Relaxed structures from a DFT study of AlMe2(OiPr) adsorbed on bare AlN(10-10)

They can include metastable forms and reference structures, such as a clean host or a free molecule. Learned potentials proposed many of the starting structures, and made any amorphous part.

A slab (Al89C5H13N88O), relaxed in r2SCAN+rVV10 with the first 88 atoms held:
196
Lattice="13.624 0 0 -4.8548 12.4616 0 0 0 33" pbc="T T F"
N 3.315 0.979 5
N 9.066 2.111 5
N 1.194 3.244 5
N 6.945 4.377 5
N -0.928 5.51 5
N 4.824 6.643 5
N 10.575 7.776 5
N 2.703 8.909 5
N 8.454 10.042 5
N 0.581 11.175 5
N 6.333 12.307 5
Al 12.464 1.041 5.201
Al 4.592 2.174 5.201
Al 10.343 3.307 5.201
Al 2.47 4.44 5.201
Al 8.222 5.573 5.201
Al 0.349 6.705 5.201
Al 6.101 7.838 5.201
Al -1.772 8.971 5.201
Al 3.979 10.104 5.201
Al -3.893 11.237 5.201
Al 1.858 12.37 5.201
N 0.442 0.414 5.84
Al 9.7 0.579 5.763
N 6.193 1.547 5.84
Al 1.828 1.712 5.763
N 11.944 2.68 5.84
Al 7.579 2.845 5.763
N 4.072 3.813 5.84
Al -0.294 3.978 5.763
N 9.823 4.946 5.84
Al 5.458 5.111 5.763
N 1.95 6.079 5.84
Al -2.415 6.244 5.763
N 7.702 7.212 5.84
Al 3.337 7.377 5.763
N -0.171 8.345 5.84
Al 9.088 8.509 5.763
N 5.581 9.477 5.84
Al 1.215 9.642 5.763
N -2.292 10.61 5.84
Al 6.967 10.775 5.763
N 3.459 11.743 5.84
Al -0.906 11.908 5.763
N 10.11 0.962 7.64
N 2.237 2.095 7.64
N 7.988 3.228 7.64
N 0.116 4.361 7.64
N 5.867 5.494 7.64
N -2.006 6.627 7.64
N 3.746 7.759 7.64
N 9.497 8.892 7.64
N 1.625 10.025 7.64
N 7.376 11.158 7.64
N -0.497 12.291 7.64
Al 5.735 1.119 7.68
Al 11.487 2.252 7.68
Al 3.614 3.384 7.68
Al 9.365 4.517 7.68
Al 1.493 5.65 7.68
Al 7.244 6.783 7.68
Al -0.628 7.916 7.68
Al 5.123 9.049 7.68
Al -2.75 10.182 7.68
Al 3.002 11.315 7.68
Al 8.753 12.447 7.68
N 7.236 0.398 8.535
Al 2.873 0.565 8.512
N 12.988 1.531 8.535
Al 8.625 1.698 8.512
N 5.115 2.664 8.535
Al 0.752 2.831 8.512
N 10.866 3.797 8.535
Al 6.503 3.964 8.512
N 2.994 4.929 8.535
Al -1.369 5.096 8.512
N 8.745 6.062 8.535
Al 4.382 6.229 8.512
N 0.872 7.195 8.535
Al 10.133 7.362 8.512
N 6.624 8.328 8.535
Al 2.261 8.495 8.512
N -1.249 9.461 8.535
Al 8.012 9.628 8.512
N 4.503 10.594 8.535
Al 0.14 10.761 8.512
N -3.37 11.727 8.535
Al 5.891 11.894 8.512
N 3.299 0.964 10.324
Al 12.561 1.131 10.345
N 9.052 2.1 10.325
Al 4.686 2.263 10.346
N 1.177 3.231 10.324
Al 10.441 3.402 10.346
N 6.928 4.361 10.323
Al 2.565 4.53 10.346
N -0.951 5.498 10.327
Al 8.315 5.66 10.336
N 4.812 6.629 10.324
Al 0.442 6.794 10.346
N 10.562 7.763 10.316
Al 6.202 7.929 10.346
N 2.689 8.894 10.324
Al -1.677 9.06 10.343
N 8.441 10.019 10.328
Al 4.076 10.195 10.345
N 0.566 11.16 10.323
Al -3.799 11.323 10.347
N 6.317 12.293 10.325
Al 1.954 12.459 10.346
N 0.421 0.394 11.217
Al 9.672 0.554 11.181
N 6.171 1.527 11.217
Al 1.797 1.685 11.177
N 11.925 2.662 11.213
Al 7.547 2.814 11.177
N 4.05 3.793 11.217
Al -0.325 3.954 11.178
N 9.795 4.938 11.218
Al 5.425 5.081 11.177
N 1.931 6.061 11.216
Al 11.176 6.234 11.197
N 7.692 7.184 11.218
Al 3.31 7.349 11.179
N -0.19 8.327 11.215
Al 9.077 8.476 11.198
N 5.561 9.459 11.213
Al 1.188 9.615 11.177
N -2.312 10.59 11.218
Al 6.941 10.747 11.178
N 3.44 11.726 11.218
Al -0.936 11.879 11.177
N 10.129 0.985 13.022
N 2.254 2.111 13.018
N 8.005 3.25 13.017
N 0.138 4.383 13.019
N 5.889 5.509 13.017
N -2.004 6.652 13.019
N 3.769 7.777 13.021
N 9.523 8.889 13.022
N 1.644 10.044 13.018
N 7.397 11.18 13.018
N -0.479 12.304 13.018
Al 0.012 0.014 13.095
Al 5.762 1.139 13.094
Al 11.517 2.282 13.089
Al 3.638 3.41 13.094
Al 9.4 4.536 13.059
Al 1.525 5.678 13.094
Al 7.264 6.817 13.059
Al -0.607 7.936 13.083
Al 5.154 9.079 13.089
Al -2.729 10.2 13.091
Al 3.031 11.343 13.096
Al 7.933 9.54 13.647
Al 2.775 0.472 13.656
Al 8.53 1.614 13.671
Al 0.655 2.744 13.658
Al 6.396 3.863 13.652
Al -1.462 5.024 13.652
Al 4.292 6.141 13.671
Al 2.166 8.406 13.655
Al 0.038 10.664 13.653
Al 5.797 11.807 13.659
N 10.886 3.825 13.828
N 6.651 8.347 13.827
N 7.253 0.415 13.857
N 13.002 1.548 13.857
N 5.122 2.67 13.855
N 3.012 4.946 13.858
N 8.737 6.056 13.899
N 0.886 7.212 13.854
Al 10.113 7.339 13.875
N -1.238 9.467 13.864
N 4.521 10.61 13.855
N -3.356 11.737 13.859
O 10.089 7.305 15.683
Al 8.699 6.013 15.813
H -0.85 6.916 15.928
H 6.187 6.038 16.314
H -2.319 8.823 16.322
H 8.487 3.536 16.397
H 10.201 3.91 16.35
H 6.755 7.691 16.411
C 7.033 6.663 16.646
C 9.232 4.309 16.653
C -2.649 7.849 16.696
C -1.45 6.933 16.844
H -1.78 5.921 17.097
H -0.794 7.287 17.642
H 9.199 4.372 17.747
H 7.063 6.543 17.734
H 9.311 8.631 17.828
C 10.194 8.009 17.982
H 9.869 7.035 18.36
H -2.807 8.476 18.746

A slab (Al89C5H13N88O), relaxed in r2SCAN+rVV10 with the first 88 atoms held:
196
Lattice="13.624 0 0 -4.8548 12.4616 0 0 0 33" pbc="T T F"
N 3.315 0.979 5
N 9.066 2.111 5
N 1.194 3.244 5
N 6.945 4.377 5
N -0.928 5.51 5
N 4.824 6.643 5
N 10.575 7.776 5
N 2.703 8.909 5
N 8.454 10.042 5
N 0.581 11.175 5
N 6.333 12.307 5
Al 12.464 1.041 5.201
Al 4.592 2.174 5.201
Al 10.343 3.307 5.201
Al 2.47 4.44 5.201
Al 8.222 5.573 5.201
Al 0.349 6.705 5.201
Al 6.101 7.838 5.201
Al -1.772 8.971 5.201
Al 3.979 10.104 5.201
Al -3.893 11.237 5.201
Al 1.858 12.37 5.201
N 0.442 0.414 5.84
Al 9.7 0.579 5.763
N 6.193 1.547 5.84
Al 1.828 1.712 5.763
N 11.944 2.68 5.84
Al 7.579 2.845 5.763
N 4.072 3.813 5.84
Al -0.294 3.978 5.763
N 9.823 4.946 5.84
Al 5.458 5.111 5.763
N 1.95 6.079 5.84
Al -2.415 6.244 5.763
N 7.702 7.212 5.84
Al 3.337 7.377 5.763
N -0.171 8.345 5.84
Al 9.088 8.509 5.763
N 5.581 9.477 5.84
Al 1.215 9.642 5.763
N -2.292 10.61 5.84
Al 6.967 10.775 5.763
N 3.459 11.743 5.84
Al -0.906 11.908 5.763
N 10.11 0.962 7.64
N 2.237 2.095 7.64
N 7.988 3.228 7.64
N 0.116 4.361 7.64
N 5.867 5.494 7.64
N -2.006 6.627 7.64
N 3.746 7.759 7.64
N 9.497 8.892 7.64
N 1.625 10.025 7.64
N 7.376 11.158 7.64
N -0.497 12.291 7.64
Al 5.735 1.119 7.68
Al 11.487 2.252 7.68
Al 3.614 3.384 7.68
Al 9.365 4.517 7.68
Al 1.493 5.65 7.68
Al 7.244 6.783 7.68
Al -0.628 7.916 7.68
Al 5.123 9.049 7.68
Al -2.75 10.182 7.68
Al 3.002 11.315 7.68
Al 8.753 12.447 7.68
N 7.236 0.398 8.535
Al 2.873 0.565 8.512
N 12.988 1.531 8.535
Al 8.625 1.698 8.512
N 5.115 2.664 8.535
Al 0.752 2.831 8.512
N 10.866 3.797 8.535
Al 6.503 3.964 8.512
N 2.994 4.929 8.535
Al -1.369 5.096 8.512
N 8.745 6.062 8.535
Al 4.382 6.229 8.512
N 0.872 7.195 8.535
Al 10.133 7.362 8.512
N 6.624 8.328 8.535
Al 2.261 8.495 8.512
N -1.249 9.461 8.535
Al 8.012 9.628 8.512
N 4.503 10.594 8.535
Al 0.14 10.761 8.512
N -3.37 11.727 8.535
Al 5.891 11.894 8.512
N 3.304 0.965 10.324
Al 12.558 1.13 10.345
N 9.053 2.099 10.317
Al 4.693 2.266 10.346
N 1.18 3.23 10.324
Al 10.438 3.396 10.344
N 6.932 4.354 10.329
Al 2.567 4.531 10.345
N -0.943 5.496 10.323
Al 8.316 5.658 10.347
N 4.808 6.628 10.325
Al 0.445 6.795 10.346
N 10.559 7.761 10.324
Al 6.197 7.928 10.345
N 2.688 8.898 10.324
Al -1.678 9.06 10.346
N 8.437 10.028 10.325
Al 4.077 10.199 10.346
N 0.564 11.158 10.323
Al -3.799 11.327 10.346
N 6.311 12.295 10.326
Al 1.951 12.457 10.335
N 0.422 0.397 11.216
Al 9.668 0.569 11.196
N 6.183 1.52 11.218
Al 1.801 1.685 11.178
N 11.926 2.664 11.214
Al 7.569 2.811 11.201
N 4.052 3.795 11.213
Al -0.321 3.951 11.176
N 9.803 4.925 11.22
Al 5.432 5.082 11.179
N 1.931 6.062 11.217
Al 11.178 6.214 11.177
N 7.681 7.191 11.217
Al 3.308 7.352 11.181
N -0.193 8.324 11.217
Al 9.057 8.482 11.177
N 5.561 9.459 11.214
Al 1.184 9.611 11.177
N -2.314 10.59 11.217
Al 6.935 10.752 11.179
N 3.431 11.735 11.217
Al -0.939 11.878 11.176
N 10.114 0.986 13.013
N 2.26 2.113 13.02
N 8.015 3.221 13.029
N 0.135 4.381 13.017
N 5.888 5.514 13.019
N -1.988 6.639 13.018
N 3.765 7.783 13.023
N 9.514 8.909 13.018
N 1.642 10.047 13.016
N 7.398 11.181 13.021
N -0.475 12.306 13.017
Al 0.016 0.014 13.093
Al 5.753 1.154 13.057
Al 11.509 2.272 13.08
Al 3.645 3.415 13.088
Al 9.386 4.534 13.095
Al 1.522 5.68 13.095
Al 7.272 6.811 13.096
Al -0.601 7.936 13.094
Al 5.153 9.081 13.089
Al -2.726 10.207 13.094
Al 3.036 11.334 13.057
Al 6.423 3.874 13.65
Al 2.782 0.477 13.668
Al 0.658 2.743 13.654
Al -1.471 4.999 13.654
Al 4.288 6.143 13.659
Al 10.036 7.269 13.656
Al 2.166 8.412 13.674
Al 7.915 9.541 13.658
Al 0.033 10.66 13.652
Al 5.799 11.823 13.657
N 5.14 2.682 13.827
N 4.522 10.623 13.828
N 7.225 0.394 13.897
N 13.003 1.549 13.852
Al 8.61 1.667 13.875
N 10.878 3.802 13.865
N 3.011 4.946 13.855
N 8.759 6.072 13.859
N 0.889 7.213 13.858
N 6.638 8.346 13.857
N -1.242 9.467 13.855
N -3.352 11.743 13.858
O 8.632 1.577 15.682
Al 7.195 0.335 15.809
H 11.321 1.024 15.807
H 9.976 2.973 16.343
H 1.977 10.325 16.339
H 3.714 10.594 16.27
H 4.705 0.5 16.396
H 5.367 2.118 16.461
C 2.776 11.04 16.601
C 10.73 0.999 16.73
C 5.596 1.077 16.69
C 9.594 2.004 16.68
H 5.479 12.456 16.909
H 11.424 1.241 17.538
H 2.763 11.072 17.697
H 5.665 0.963 17.778
H 8.034 2.827 17.924
C 8.88 2.144 18.007
H 8.511 1.173 18.35
H 9.565 2.53 18.764

A slab (Al89C5H13N88O), relaxed in r2SCAN+rVV10 with the first 88 atoms held:
196
Lattice="13.624 0 0 -4.8548 12.4616 0 0 0 33" pbc="T T F"
N 3.315 0.979 5
N 9.066 2.111 5
N 1.194 3.244 5
N 6.945 4.377 5
N -0.928 5.51 5
N 4.824 6.643 5
N 10.575 7.776 5
N 2.703 8.909 5
N 8.454 10.042 5
N 0.581 11.175 5
N 6.333 12.307 5
Al 12.464 1.041 5.201
Al 4.592 2.174 5.201
Al 10.343 3.307 5.201
Al 2.47 4.44 5.201
Al 8.222 5.573 5.201
Al 0.349 6.705 5.201
Al 6.101 7.838 5.201
Al -1.772 8.971 5.201
Al 3.979 10.104 5.201
Al -3.893 11.237 5.201
Al 1.858 12.37 5.201
N 0.442 0.414 5.84
Al 9.7 0.579 5.763
N 6.193 1.547 5.84
Al 1.828 1.712 5.763
N 11.944 2.68 5.84
Al 7.579 2.845 5.763
N 4.072 3.813 5.84
Al -0.294 3.978 5.763
N 9.823 4.946 5.84
Al 5.458 5.111 5.763
N 1.95 6.079 5.84
Al -2.415 6.244 5.763
N 7.702 7.212 5.84
Al 3.337 7.377 5.763
N -0.171 8.345 5.84
Al 9.088 8.509 5.763
N 5.581 9.477 5.84
Al 1.215 9.642 5.763
N -2.292 10.61 5.84
Al 6.967 10.775 5.763
N 3.459 11.743 5.84
Al -0.906 11.908 5.763
N 10.11 0.962 7.64
N 2.237 2.095 7.64
N 7.988 3.228 7.64
N 0.116 4.361 7.64
N 5.867 5.494 7.64
N -2.006 6.627 7.64
N 3.746 7.759 7.64
N 9.497 8.892 7.64
N 1.625 10.025 7.64
N 7.376 11.158 7.64
N -0.497 12.291 7.64
Al 5.735 1.119 7.68
Al 11.487 2.252 7.68
Al 3.614 3.384 7.68
Al 9.365 4.517 7.68
Al 1.493 5.65 7.68
Al 7.244 6.783 7.68
Al -0.628 7.916 7.68
Al 5.123 9.049 7.68
Al -2.75 10.182 7.68
Al 3.002 11.315 7.68
Al 8.753 12.447 7.68
N 7.236 0.398 8.535
Al 2.873 0.565 8.512
N 12.988 1.531 8.535
Al 8.625 1.698 8.512
N 5.115 2.664 8.535
Al 0.752 2.831 8.512
N 10.866 3.797 8.535
Al 6.503 3.964 8.512
N 2.994 4.929 8.535
Al -1.369 5.096 8.512
N 8.745 6.062 8.535
Al 4.382 6.229 8.512
N 0.872 7.195 8.535
Al 10.133 7.362 8.512
N 6.624 8.328 8.535
Al 2.261 8.495 8.512
N -1.249 9.461 8.535
Al 8.012 9.628 8.512
N 4.503 10.594 8.535
Al 0.14 10.761 8.512
N -3.37 11.727 8.535
Al 5.891 11.894 8.512
N 3.299 0.964 10.323
Al 12.561 1.13 10.345
N 9.053 2.101 10.324
Al 4.686 2.263 10.345
N 1.176 3.232 10.324
Al 10.442 3.401 10.345
N 6.928 4.361 10.323
Al 2.564 4.53 10.346
N -0.953 5.5 10.331
Al 8.315 5.66 10.335
N 4.812 6.63 10.323
Al 0.442 6.794 10.347
N 10.562 7.763 10.318
Al 6.202 7.93 10.345
N 2.689 8.894 10.324
Al -1.678 9.059 10.343
N 8.441 10.018 10.329
Al 4.076 10.195 10.345
N 0.567 11.159 10.323
Al -3.8 11.323 10.346
N 6.318 12.293 10.324
Al 1.955 12.458 10.346
N 0.422 0.395 11.216
Al 9.672 0.554 11.18
N 6.171 1.527 11.216
Al 1.797 1.685 11.176
N 11.925 2.661 11.213
Al 7.547 2.814 11.175
N 4.049 3.793 11.216
Al -0.326 3.955 11.179
N 9.797 4.937 11.215
Al 5.424 5.081 11.175
N 1.931 6.062 11.217
Al 11.173 6.237 11.206
N 7.692 7.185 11.216
Al 3.311 7.348 11.181
N -0.192 8.326 11.216
Al 9.078 8.475 11.202
N 5.561 9.459 11.213
Al 1.187 9.613 11.177
N -2.312 10.59 11.215
Al 6.941 10.746 11.178
N 3.441 11.726 11.217
Al -0.936 11.88 11.175
N 10.129 0.985 13.021
N 2.254 2.113 13.017
N 8.004 3.247 13.016
N 0.137 4.385 13.019
Al 9.401 4.531 13.05
N 5.886 5.51 13.012
N -2.013 6.657 13.039
N 3.77 7.777 13.023
N 9.525 8.887 13.029
N 1.647 10.045 13.016
N 7.399 11.18 13.019
N -0.477 12.308 13.014
Al 0.014 0.015 13.095
Al 5.763 1.141 13.092
Al 11.518 2.281 13.089
Al 3.638 3.411 13.093
Al 1.524 5.68 13.095
Al 7.261 6.815 13.052
Al -0.609 7.937 13.087
Al 5.156 9.079 13.088
Al -2.727 10.2 13.085
Al 3.034 11.343 13.094
Al 0.044 10.669 13.648
Al 2.777 0.474 13.653
Al 8.53 1.612 13.669
Al 0.655 2.745 13.658
Al 6.396 3.866 13.651
Al -1.463 5.025 13.653
Al 4.292 6.141 13.675
Al 2.166 8.406 13.656
Al 7.935 9.542 13.651
Al 5.799 11.807 13.659
N 10.886 3.823 13.825
N 6.655 8.347 13.824
N 7.253 0.414 13.857
N 13.004 1.549 13.857
N 5.123 2.671 13.854
N 3.011 4.946 13.858
N 8.732 6.045 13.885
N 0.885 7.214 13.855
Al 10.099 7.34 13.904
N -1.233 9.476 13.857
N 4.523 10.61 13.855
N -3.353 11.737 13.855
O 9.971 7.308 15.72
Al 8.646 5.965 15.788
H -1 7.817 16.015
H -2.645 9.797 16.059
H 6.515 7.444 16.224
H 6.144 5.72 16.276
H 10.31 4.019 16.422
H 8.64 3.491 16.456
C 6.898 6.477 16.555
C 9.303 4.34 16.69
H -1.469 6.296 16.825
C -1.527 7.387 16.87
C -2.973 7.838 16.886
C -3.136 9.342 16.922
H 9.429 9.613 16.918
H 6.91 6.456 17.65
H 10.14 7.392 17.748
H 9.243 4.447 17.779
H -1.018 7.71 17.781
H -2.689 9.75 17.83

A slab (Al89C5H13N88O), relaxed in r2SCAN+rVV10 with the first 88 atoms held:
196
Lattice="13.624 0 0 -4.8548 12.4616 0 0 0 33" pbc="T T F"
N 3.315 0.979 5
N 9.066 2.111 5
N 1.194 3.244 5
N 6.945 4.377 5
N -0.928 5.51 5
N 4.824 6.643 5
N 10.575 7.776 5
N 2.703 8.909 5
N 8.454 10.042 5
N 0.581 11.175 5
N 6.333 12.307 5
Al 12.464 1.041 5.201
Al 4.592 2.174 5.201
Al 10.343 3.307 5.201
Al 2.47 4.44 5.201
Al 8.222 5.573 5.201
Al 0.349 6.705 5.201
Al 6.101 7.838 5.201
Al -1.772 8.971 5.201
Al 3.979 10.104 5.201
Al -3.893 11.237 5.201
Al 1.858 12.37 5.201
N 0.442 0.414 5.84
Al 9.7 0.579 5.763
N 6.193 1.547 5.84
Al 1.828 1.712 5.763
N 11.944 2.68 5.84
Al 7.579 2.845 5.763
N 4.072 3.813 5.84
Al -0.294 3.978 5.763
N 9.823 4.946 5.84
Al 5.458 5.111 5.763
N 1.95 6.079 5.84
Al -2.415 6.244 5.763
N 7.702 7.212 5.84
Al 3.337 7.377 5.763
N -0.171 8.345 5.84
Al 9.088 8.509 5.763
N 5.581 9.477 5.84
Al 1.215 9.642 5.763
N -2.292 10.61 5.84
Al 6.967 10.775 5.763
N 3.459 11.743 5.84
Al -0.906 11.908 5.763
N 10.11 0.962 7.64
N 2.237 2.095 7.64
N 7.988 3.228 7.64
N 0.116 4.361 7.64
N 5.867 5.494 7.64
N -2.006 6.627 7.64
N 3.746 7.759 7.64
N 9.497 8.892 7.64
N 1.625 10.025 7.64
N 7.376 11.158 7.64
N -0.497 12.291 7.64
Al 5.735 1.119 7.68
Al 11.487 2.252 7.68
Al 3.614 3.384 7.68
Al 9.365 4.517 7.68
Al 1.493 5.65 7.68
Al 7.244 6.783 7.68
Al -0.628 7.916 7.68
Al 5.123 9.049 7.68
Al -2.75 10.182 7.68
Al 3.002 11.315 7.68
Al 8.753 12.447 7.68
N 7.236 0.398 8.535
Al 2.873 0.565 8.512
N 12.988 1.531 8.535
Al 8.625 1.698 8.512
N 5.115 2.664 8.535
Al 0.752 2.831 8.512
N 10.866 3.797 8.535
Al 6.503 3.964 8.512
N 2.994 4.929 8.535
Al -1.369 5.096 8.512
N 8.745 6.062 8.535
Al 4.382 6.229 8.512
N 0.872 7.195 8.535
Al 10.133 7.362 8.512
N 6.624 8.328 8.535
Al 2.261 8.495 8.512
N -1.249 9.461 8.535
Al 8.012 9.628 8.512
N 4.503 10.594 8.535
Al 0.14 10.761 8.512
N -3.37 11.727 8.535
Al 5.891 11.894 8.512
Al 6.814 0.003 10.344
N 3.298 0.967 10.324
Al 12.56 1.131 10.345
N 9.051 2.093 10.323
Al 4.689 2.27 10.345
N 1.174 3.233 10.325
Al 10.438 3.399 10.347
N 6.927 4.36 10.322
Al 2.565 4.531 10.345
N -0.954 5.505 10.33
Al 8.318 5.661 10.346
N 4.808 6.629 10.321
Al 0.437 6.795 10.347
N 10.561 7.762 10.318
Al 6.201 7.926 10.346
N 2.688 8.895 10.323
Al -1.685 9.053 10.335
N 8.449 10.016 10.33
Al 4.081 10.194 10.345
N 0.569 11.164 10.323
Al -3.797 11.32 10.347
N 6.32 12.289 10.325
N 0.424 0.394 11.212
Al 9.676 0.551 11.178
N 6.171 1.528 11.216
Al 1.795 1.689 11.178
N 11.923 2.659 11.216
Al 7.553 2.82 11.178
N 4.049 3.796 11.216
Al -0.33 3.957 11.179
N 9.798 4.923 11.213
Al 5.43 5.085 11.178
N 1.927 6.063 11.212
Al 11.16 6.227 11.209
N 7.68 7.188 11.212
Al 3.309 7.348 11.176
N -0.198 8.345 11.227
Al 9.07 8.461 11.208
N 5.563 9.458 11.215
Al 1.194 9.62 11.167
N -2.293 10.585 11.228
Al 6.946 10.741 11.178
N 3.44 11.723 11.216
Al -0.93 11.89 11.168
N 10.129 0.974 13.021
N 2.256 2.121 13.019
N 8.009 3.24 13.014
N 0.13 4.384 13.02
N 5.885 5.514 13.011
N -2.007 6.659 13.026
N 3.768 7.78 13.014
N 9.53 8.888 13.026
N 1.64 10.041 13.014
N 7.399 11.169 13.021
N -0.481 12.31 13.017
Al 0.006 0.013 13.086
Al 5.769 1.157 13.091
Al 11.511 2.282 13.095
Al 3.645 3.418 13.095
Al 9.389 4.562 13.091
Al 1.521 5.674 13.087
Al 7.294 6.802 13.088
Al -0.603 7.904 13.061
Al 5.161 9.071 13.091
Al -2.761 10.209 13.062
Al 3.038 11.343 13.089
Al 0.074 10.702 13.643
Al 2.772 0.485 13.657
Al 8.528 1.606 13.657
Al 0.651 2.746 13.658
Al 6.418 3.884 13.659
Al -1.477 5.021 13.656
Al 4.292 6.143 13.655
Al 2.172 8.403 13.656
Al 7.931 9.525 13.656
Al 5.798 11.796 13.658
N 0.889 7.216 13.83
N -3.351 11.743 13.829
N 7.247 0.406 13.855
N 13.003 1.545 13.853
N 5.135 2.685 13.855
N 10.878 3.814 13.852
N 3.009 4.951 13.856
N 8.753 6.068 13.865
Al 10.065 7.297 13.927
N 6.644 8.336 13.851
N 4.517 10.602 13.855
N -1.228 9.481 13.951
O -2.954 7.861 15.567
Al -1.601 9.125 15.805
H 9.855 5.354 16.216
H 8.09 7.304 16.195
H 0.197 7.313 16.437
H -3.274 11.057 16.433
H 0.813 8.928 16.682
H -1.616 11.545 16.689
C -0.092 8.309 16.777
C -2.305 10.69 16.777
H -2.166 5.692 16.915
C 10.141 7.393 16.852
H 8.578 8.872 16.884
C 10.389 5.907 16.992
C 8.685 7.787 16.972
H -2.904 7.924 17.617
H 8.294 7.492 17.948
H -0.297 8.264 17.853
H -2.371 10.491 17.853
H 10.048 5.561 17.97

A slab (Al89C5H13N88O), relaxed in r2SCAN+rVV10 with the first 88 atoms held:
196
Lattice="13.624 0 0 -4.8548 12.4616 0 0 0 33" pbc="T T F"
N 3.315 0.979 5
N 9.066 2.111 5
N 1.194 3.244 5
N 6.945 4.377 5
N -0.928 5.51 5
N 4.824 6.643 5
N 10.575 7.776 5
N 2.703 8.909 5
N 8.454 10.042 5
N 0.581 11.175 5
N 6.333 12.307 5
Al 12.464 1.041 5.201
Al 4.592 2.174 5.201
Al 10.343 3.307 5.201
Al 2.47 4.44 5.201
Al 8.222 5.573 5.201
Al 0.349 6.705 5.201
Al 6.101 7.838 5.201
Al -1.772 8.971 5.201
Al 3.979 10.104 5.201
Al -3.893 11.237 5.201
Al 1.858 12.37 5.201
N 0.442 0.414 5.84
Al 9.7 0.579 5.763
N 6.193 1.547 5.84
Al 1.828 1.712 5.763
N 11.944 2.68 5.84
Al 7.579 2.845 5.763
N 4.072 3.813 5.84
Al -0.294 3.978 5.763
N 9.823 4.946 5.84
Al 5.458 5.111 5.763
N 1.95 6.079 5.84
Al -2.415 6.244 5.763
N 7.702 7.212 5.84
Al 3.337 7.377 5.763
N -0.171 8.345 5.84
Al 9.088 8.509 5.763
N 5.581 9.477 5.84
Al 1.215 9.642 5.763
N -2.292 10.61 5.84
Al 6.967 10.775 5.763
N 3.459 11.743 5.84
Al -0.906 11.908 5.763
N 10.11 0.962 7.64
N 2.237 2.095 7.64
N 7.988 3.228 7.64
N 0.116 4.361 7.64
N 5.867 5.494 7.64
N -2.006 6.627 7.64
N 3.746 7.759 7.64
N 9.497 8.892 7.64
N 1.625 10.025 7.64
N 7.376 11.158 7.64
N -0.497 12.291 7.64
Al 5.735 1.119 7.68
Al 11.487 2.252 7.68
Al 3.614 3.384 7.68
Al 9.365 4.517 7.68
Al 1.493 5.65 7.68
Al 7.244 6.783 7.68
Al -0.628 7.916 7.68
Al 5.123 9.049 7.68
Al -2.75 10.182 7.68
Al 3.002 11.315 7.68
Al 8.753 12.447 7.68
N 7.236 0.398 8.535
Al 2.873 0.565 8.512
N 12.988 1.531 8.535
Al 8.625 1.698 8.512
N 5.115 2.664 8.535
Al 0.752 2.831 8.512
N 10.866 3.797 8.535
Al 6.503 3.964 8.512
N 2.994 4.929 8.535
Al -1.369 5.096 8.512
N 8.745 6.062 8.535
Al 4.382 6.229 8.512
N 0.872 7.195 8.535
Al 10.133 7.362 8.512
N 6.624 8.328 8.535
Al 2.261 8.495 8.512
N -1.249 9.461 8.535
Al 8.012 9.628 8.512
N 4.503 10.594 8.535
Al 0.14 10.761 8.512
N -3.37 11.727 8.535
Al 5.891 11.894 8.512
N 3.301 0.956 10.329
Al 12.561 1.133 10.344
N 9.051 2.095 10.323
Al 4.685 2.261 10.346
N 1.173 3.233 10.326
Al 10.44 3.396 10.346
N 6.928 4.363 10.322
Al 2.564 4.529 10.344
N -0.943 5.501 10.323
Al 8.318 5.661 10.345
N 4.808 6.63 10.322
Al 0.442 6.801 10.346
N 10.561 7.757 10.325
Al 6.197 7.928 10.346
N 2.679 8.898 10.329
Al -1.68 9.056 10.334
N 8.446 10.023 10.328
Al 4.074 10.192 10.345
N 0.569 11.163 10.318
Al -3.793 11.328 10.345
N 6.321 12.291 10.323
Al 1.954 12.46 10.343
N 0.422 0.395 11.213
Al 9.674 0.55 11.175
N 6.172 1.527 11.216
Al 1.798 1.687 11.173
N 11.926 2.661 11.214
Al 7.549 2.816 11.175
N 4.05 3.795 11.216
Al -0.329 3.96 11.191
N 9.801 4.925 11.213
Al 5.427 5.083 11.175
N 1.93 6.062 11.212
Al 11.181 6.21 11.191
N 7.681 7.19 11.218
Al 3.307 7.352 11.174
N -0.2 8.341 11.223
Al 9.061 8.472 11.182
N 5.563 9.459 11.216
Al 1.182 9.635 11.199
N -2.3 10.583 11.217
Al 6.942 10.746 11.178
N 3.44 11.724 11.214
Al -0.915 11.876 11.199
N 10.133 0.976 13.013
N 2.256 2.121 13.012
N 8.004 3.242 13.011
N 0.125 4.389 13.029
N 5.883 5.51 13.016
N -1.983 6.641 13.019
N 3.771 7.779 13.013
N 9.527 8.9 13.029
N 1.625 10.051 13.027
Al -2.737 10.219 13.047
N 7.401 11.173 13.021
N -0.469 12.291 13.028
Al 0.013 0.017 13.088
Al 5.761 1.143 13.089
Al 11.513 2.284 13.089
Al 3.641 3.416 13.093
Al 9.396 4.535 13.085
Al 1.52 5.679 13.08
Al 7.273 6.804 13.094
Al -0.599 7.935 13.059
Al 5.156 9.074 13.093
Al 3.029 11.337 13.083
Al 2.79 0.484 13.635
Al 8.533 1.607 13.65
Al 2.174 8.42 13.643
Al 0.654 2.748 13.651
Al 6.407 3.872 13.653
Al -1.461 5.018 13.749
Al 4.285 6.141 13.655
Al 10.042 7.254 13.693
Al 7.922 9.534 13.662
Al 5.796 11.801 13.654
N 10.874 3.804 13.85
N 0.893 7.227 13.828
N -3.341 11.747 13.825
N 7.255 0.411 13.855
N 13.005 1.548 13.855
N 5.128 2.677 13.857
N 3.004 4.949 13.857
N 8.753 6.062 13.856
N 6.643 8.34 13.857
N -1.259 9.473 13.909
N 4.517 10.606 13.855
Al 0.127 10.748 13.888
H -0.359 6.024 15.27
H 1.317 11.454 15.634
H -2.566 7.24 15.731
Al -1.295 9.601 15.782
H -1.752 4.939 15.938
C 0.376 10.972 15.956
C -1.044 5.766 16.105
C -1.76 7.05 16.518
H -3.066 11.401 16.459
H -0.145 11.771 16.492
O -0.855 8.096 16.555
H -3.722 9.787 16.579
H 0.731 10.247 16.704
C -2.812 10.381 16.745
H -0.363 5.44 16.895
H 10.393 6.058 17.764
C -2.513 6.878 17.828
H -2.625 10.348 17.824
H 10.578 7.795 18.079
H -1.797 6.666 18.624
